Relaxed structures from a DFT study of N on O's site in HfZrO4 (Pc); polar orthorhombic phase, Hf and Zr in alternate (001) planes, at a 3-fold site of O

They can include metastable forms, forms that only their symmetry keeps from distorting, and reference structures, such as a clean host or a free molecule. Many lattices were held, and may come from another functional. Learned potentials proposed many of the starting structures, and made any amorphous part.

A supercell with the defect (16 Hf, 1 N, 63 O and 16 Zr atoms, charge +3), relaxed in r2SCAN:
96
Lattice="10.5309 0 -0.0159 -0.0154 5.0511 10.1562 5.2654 -10.1022 -0.008" pbc="T T T"
Hf 5.463 -8.9 -0.003
Hf 13.323 -6.215 -0.013
Hf 5.427 -3.893 -0.003
Hf 2.835 -1.173 0.011
Hf 8.06 -1.197 0.042
Hf 10.723 -3.811 0.072
O 6.663 -5.254 1.246
O 9.3 -4.862 1.23
O 9.324 0.221 1.243
O 11.961 -5.208 1.265
O 4.05 -4.867 1.271
O 1.419 -0.189 1.263
O 6.691 -0.166 1.264
O 4.061 0.198 1.256
O 11.259 -7.91 1.727
O 5.965 -7.935 1.799
O 8.592 -7.233 1.764
O 13.858 -7.226 1.761
O 5.956 -2.878 1.793
O 3.307 -2.165 1.821
O 11.197 -2.895 1.914
O 8.617 -2.14 1.897
Zr 10.367 -6.254 2.455
Zr 5.106 -6.237 2.538
Zr 7.709 -3.868 2.502
Zr 5.086 -1.186 2.525
Zr 10.419 -1.093 2.453
Zr 7.745 1.205 2.534
Zr 13.035 -3.877 2.559
Zr 2.488 1.19 2.552
O 11.825 -5.389 3.778
O 6.509 -5.237 3.809
O 3.876 -4.877 3.843
O 9.142 -4.862 3.76
O 1.208 -0.216 3.831
O 6.446 -0.169 3.805
O 9.117 0.108 3.787
O 3.837 0.177 3.82
O 15.043 -7.28 4.343
O 9.788 -7.245 4.303
O 7.194 -2.836 4.337
O 4.514 -2.216 4.35
O 12.364 -2.911 4.412
O 7.189 2.138 4.402
O 1.882 2.17 4.377
O 9.824 -2.181 4.726
Hf 10.692 -4.112 4.937
Hf 8.059 -6.251 5.047
Hf 7.916 -1.07 5.018
Hf 13.362 -6.251 5.078
Hf 5.451 -3.882 5.064
Hf 2.785 -1.204 5.071
Hf 10.689 1.144 5.073
Hf 5.386 1.19 5.066
N 10.109 -2.364 6.13
O 6.673 -5.292 6.336
O 9.311 -4.918 6.31
O 14.64 -4.883 6.344
O 6.643 -0.198 6.346
O 4.033 0.164 6.344
O 9.218 0.227 6.33
O 11.932 -5.056 6.353
O 11.938 -0.209 6.36
O 8.793 -2.31 6.757
O 6.032 -2.855 6.852
O 3.247 -2.213 6.867
O 11.17 2.104 6.907
O 5.933 2.202 6.857
O 3.304 2.875 6.877
O 8.541 2.944 6.946
Zr 15.65 -6.288 7.625
Zr 10.362 -6.236 7.635
Zr 7.682 -3.988 7.62
Zr 5.07 -1.195 7.615
Zr 2.487 1.197 7.63
Zr 7.679 1.222 7.606
Zr 13.155 -3.947 7.681
Zr 10.36 -0.925 7.739
O 6.499 -5.237 8.893
O 11.775 -5.233 8.893
O 14.413 -4.894 8.916
O 9.132 -4.85 8.88
O 6.458 -0.188 8.875
O 11.76 -0.101 8.944
O 3.838 0.173 8.906
O 9.091 0.252 8.89
O 12.326 -2.77 9.23
O 7.151 -2.841 9.375
O 4.468 -2.239 9.389
O 9.775 -2.164 9.371
O 4.526 2.858 9.429
O 1.893 2.232 9.461
O 7.156 2.185 9.46
O 9.806 2.893 9.509
Hf 10.689 -3.867 10.122
Hf 8.036 -1.168 10.14

A supercell with the defect (16 Hf, 1 N, 63 O and 16 Zr atoms, charge +3), relaxed in HSE06:
96
Lattice="10.5309 0 -0.0159 -0.0154 5.0511 10.1562 5.2654 -10.1022 -0.008" pbc="T T T"
Hf 5.463 -8.893 0.005
Hf 8.052 -6.225 -0.009
Hf 13.32 -6.221 -0.007
Hf 5.427 -3.89 0.006
Hf 2.836 -1.18 0.022
Hf 10.725 -3.805 0.081
Hf 8.061 -1.205 0.051
O 9.313 -4.872 1.236
O 9.341 0.209 1.247
O 6.677 -5.241 1.252
O 11.973 -5.196 1.271
O 4.062 -4.879 1.278
O 1.43 -0.178 1.273
O 6.706 -0.154 1.27
O 4.075 0.186 1.262
O 11.271 -7.893 1.714
O 13.873 -7.241 1.748
O 5.978 -7.918 1.786
O 8.606 -7.246 1.753
O 5.974 -2.862 1.78
O 3.324 -2.182 1.809
O 11.216 -2.873 1.894
O 8.637 -2.158 1.884
Zr 10.365 -6.254 2.463
Zr 5.104 -6.238 2.545
Zr 7.709 -3.866 2.511
Zr 5.086 -1.189 2.534
Zr 10.423 -1.089 2.455
Zr 7.741 1.211 2.538
Zr 13.034 -3.875 2.568
Zr 2.487 1.197 2.563
O 11.813 -5.376 3.781
O 6.499 -5.225 3.812
O 3.865 -4.888 3.845
O 9.139 -4.864 3.769
O 1.194 -0.201 3.833
O 6.435 -0.161 3.811
O 9.101 0.094 3.782
O 3.825 0.166 3.821
O 9.777 -7.254 4.286
O 15.033 -7.29 4.327
O 7.186 -2.822 4.32
O 4.505 -2.226 4.337
O 7.139 -7.92 4.354
O 12.355 -2.901 4.395
O 7.178 2.149 4.381
O 9.82 -2.183 4.753
Hf 10.691 -4.109 4.952
Hf 7.907 -1.067 5.022
Hf 8.06 -6.255 5.059
Hf 13.361 -6.256 5.081
Hf 5.451 -3.877 5.073
Hf 2.784 -1.209 5.079
Hf 5.382 1.196 5.074
Hf 10.688 1.151 5.081
N 10.091 -2.366 6.139
O 6.685 -5.278 6.344
O 9.321 -4.933 6.32
O 4.039 0.153 6.35
O 9.223 0.224 6.334
O 11.944 -5.039 6.356
O 14.65 -4.893 6.352
O 6.649 -0.182 6.351
O 11.94 -0.204 6.368
O 6.042 -2.841 6.842
O 8.799 -2.317 6.753
O 5.946 2.222 6.843
O 3.254 -2.229 6.855
O 11.186 2.121 6.891
O 3.316 2.855 6.863
O 8.556 2.929 6.929
Zr 15.649 -6.289 7.631
Zr 10.359 -6.24 7.647
Zr 7.679 -3.984 7.634
Zr 5.07 -1.195 7.622
Zr 2.482 1.198 7.64
Zr 7.675 1.228 7.613
Zr 13.16 -3.947 7.693
Zr 10.35 -0.922 7.741
O 6.486 -5.225 8.894
O 11.764 -5.223 8.893
O 9.118 -4.864 8.884
O 14.402 -4.909 8.92
O 6.441 -0.177 8.877
O 11.742 -0.091 8.945
O 3.822 0.158 8.907
O 9.07 0.234 8.888
O 12.325 -2.766 9.222
O 7.144 -2.833 9.364
O 4.461 -2.252 9.372
O 9.771 -2.172 9.357
O 1.885 2.243 9.444
O 7.146 2.197 9.442
O 4.516 2.845 9.415
O 9.796 2.876 9.488
Hf 10.69 -3.862 10.128

A supercell with the defect (16 Hf, 1 N, 63 O and 16 Zr atoms, charge +3), relaxed in PBEsol:
96
Lattice="10.5309 0 -0.0159 -0.0154 5.0511 10.1562 5.2654 -10.1022 -0.008" pbc="T T T"
Hf 5.466 -8.897 -0.006
Hf 13.324 -6.215 -0.013
Hf 5.428 -3.893 -0.005
Hf 2.837 -1.174 0.008
Hf 8.059 -1.199 0.042
Hf 10.723 -3.81 0.071
O 9.299 -4.861 1.238
O 9.324 0.223 1.248
O 6.663 -5.253 1.253
O 11.96 -5.206 1.272
O 4.05 -4.866 1.278
O 1.419 -0.186 1.268
O 6.69 -0.165 1.272
O 4.06 0.199 1.263
O 11.264 -7.907 1.728
O 5.97 -7.93 1.796
O 8.596 -7.236 1.763
O 13.864 -7.228 1.761
O 5.961 -2.872 1.788
O 3.312 -2.169 1.815
O 11.203 -2.887 1.908
O 8.623 -2.144 1.894
Zr 10.417 -1.087 2.448
Zr 10.365 -6.251 2.454
Zr 5.103 -6.234 2.536
Zr 7.705 -3.868 2.501
Zr 5.081 -1.184 2.523
Zr 2.484 1.189 2.55
Zr 7.743 1.204 2.532
Zr 13.031 -3.877 2.558
O 11.826 -5.392 3.779
O 6.507 -5.235 3.812
O 3.874 -4.876 3.846
O 9.139 -4.862 3.762
O 1.205 -0.217 3.832
O 6.443 -0.17 3.806
O 9.116 0.105 3.788
O 3.834 0.178 3.823
O 15.044 -7.278 4.337
O 9.79 -7.239 4.299
O 7.194 -2.837 4.333
O 4.513 -2.214 4.344
O 12.363 -2.913 4.404
O 7.191 2.133 4.397
O 1.883 2.167 4.372
O 9.82 -2.184 4.736
Hf 10.692 -4.113 4.939
Hf 8.06 -6.251 5.045
Hf 7.91 -1.068 5.019
Hf 13.364 -6.253 5.077
Hf 5.451 -3.882 5.063
Hf 2.786 -1.205 5.069
Hf 10.689 1.143 5.071
Hf 5.385 1.191 5.065
N 10.103 -2.36 6.133
O 6.668 -5.296 6.341
O 9.306 -4.913 6.317
O 9.212 0.228 6.334
O 11.929 -5.058 6.361
O 14.639 -4.884 6.351
O 6.637 -0.196 6.353
O 11.936 -0.21 6.365
O 4.029 0.164 6.35
O 8.798 -2.312 6.763
O 6.038 -2.852 6.851
O 3.253 -2.218 6.865
O 11.173 2.104 6.904
O 5.936 2.207 6.854
O 3.308 2.873 6.873
O 8.546 2.938 6.943
Zr 15.646 -6.289 7.623
Zr 10.358 -6.234 7.631
Zr 7.676 -3.994 7.618
Zr 5.064 -1.194 7.614
Zr 2.483 1.195 7.628
Zr 7.673 1.22 7.605
Zr 13.154 -3.951 7.683
Zr 10.353 -0.919 7.738
O 6.496 -5.239 8.896
O 11.774 -5.234 8.896
O 14.412 -4.895 8.92
O 9.131 -4.848 8.883
O 6.456 -0.189 8.877
O 11.76 -0.103 8.947
O 3.836 0.173 8.908
O 9.086 0.255 8.895
O 12.333 -2.776 9.233
O 7.154 -2.844 9.369
O 4.47 -2.235 9.385
O 9.78 -2.158 9.371
O 4.528 2.862 9.422
O 1.894 2.229 9.452
O 7.157 2.182 9.453
O 9.806 2.895 9.503
Hf 10.691 -3.866 10.122
Hf 8.038 -1.168 10.139

A supercell with the defect (16 Hf, 1 N, 63 O and 16 Zr atoms, charge +3), relaxed in RPBE:
96
Lattice="10.5309 0 -0.0159 -0.0154 5.0511 10.1562 5.2654 -10.1022 -0.008" pbc="T T T"
Hf 13.323 -6.214 -0.021
Hf 2.836 -1.171 -0.001
Hf 8.056 -1.192 0.03
Hf 10.72 -3.81 0.066
O 6.647 -5.267 1.243
O 9.282 -4.85 1.229
O 9.305 0.236 1.238
O 11.944 -5.219 1.263
O 4.035 -4.855 1.269
O 1.405 -0.199 1.255
O 6.674 -0.176 1.26
O 4.044 0.212 1.254
O 11.249 -7.922 1.748
O 5.953 -7.947 1.816
O 8.578 -7.225 1.784
O 13.846 -7.218 1.778
O 5.942 -2.89 1.812
O 3.29 -2.154 1.839
O 11.176 -2.912 1.945
O 8.601 -2.127 1.914
Zr 10.361 -6.251 2.446
Zr 10.412 -1.093 2.438
Zr 5.099 -6.234 2.527
Zr 7.707 -3.87 2.49
Zr 5.08 -1.182 2.512
Zr 2.481 1.183 2.542
Zr 7.741 1.2 2.527
Zr 13.03 -3.881 2.55
O 9.141 -4.856 3.746
O 11.834 -5.409 3.768
O 6.514 -5.253 3.798
O 3.882 -4.865 3.833
O 1.214 -0.237 3.819
O 6.453 -0.184 3.792
O 9.13 0.115 3.78
O 3.845 0.191 3.811
O 9.808 -7.224 4.319
O 15.062 -7.263 4.355
O 7.218 -2.862 4.355
O 12.388 -2.935 4.425
O 4.534 -2.195 4.362
O 1.9 2.143 4.393
O 7.21 2.112 4.421
O 9.846 -2.169 4.738
Hf 10.694 -4.114 4.923
Hf 8.056 -6.252 5.035
Hf 7.918 -1.076 5.012
Hf 13.363 -6.253 5.073
Hf 5.452 -3.883 5.052
Hf 2.786 -1.205 5.06
Hf 10.688 1.138 5.064
Hf 5.387 1.186 5.058
N 10.127 -2.374 6.147
O 6.654 -5.309 6.33
O 9.294 -4.906 6.303
O 14.626 -4.873 6.338
O 6.632 -0.215 6.345
O 4.021 0.174 6.342
O 9.206 0.233 6.329
O 11.912 -5.072 6.354
O 11.93 -0.218 6.357
O 8.805 -2.309 6.782
O 6.027 -2.864 6.867
O 3.237 -2.203 6.883
O 11.154 2.09 6.93
O 5.92 2.189 6.877
O 3.29 2.89 6.9
O 8.527 2.957 6.97
Zr 15.645 -6.284 7.615
Zr 10.357 -6.23 7.622
Zr 7.678 -3.997 7.603
Zr 5.065 -1.194 7.605
Zr 2.485 1.196 7.621
Zr 7.675 1.218 7.597
Zr 13.142 -3.949 7.663
Zr 10.362 -0.917 7.736
O 6.507 -5.254 8.882
O 11.781 -5.244 8.884
O 14.418 -4.872 8.903
O 9.142 -4.83 8.868
O 6.469 -0.203 8.865
O 11.773 -0.112 8.939
O 3.848 0.189 8.896
O 9.102 0.276 8.888
O 12.333 -2.781 9.229
O 7.169 -2.86 9.38
O 4.486 -2.213 9.406
O 9.792 -2.142 9.388
O 4.548 2.883 9.444
O 1.912 2.209 9.479
O 7.175 2.163 9.475
O 9.828 2.924 9.53
Hf 10.689 -3.866 10.116
Hf 5.449 -3.848 10.143
Hf 8.034 -1.166 10.132
Hf 5.411 1.157 10.143
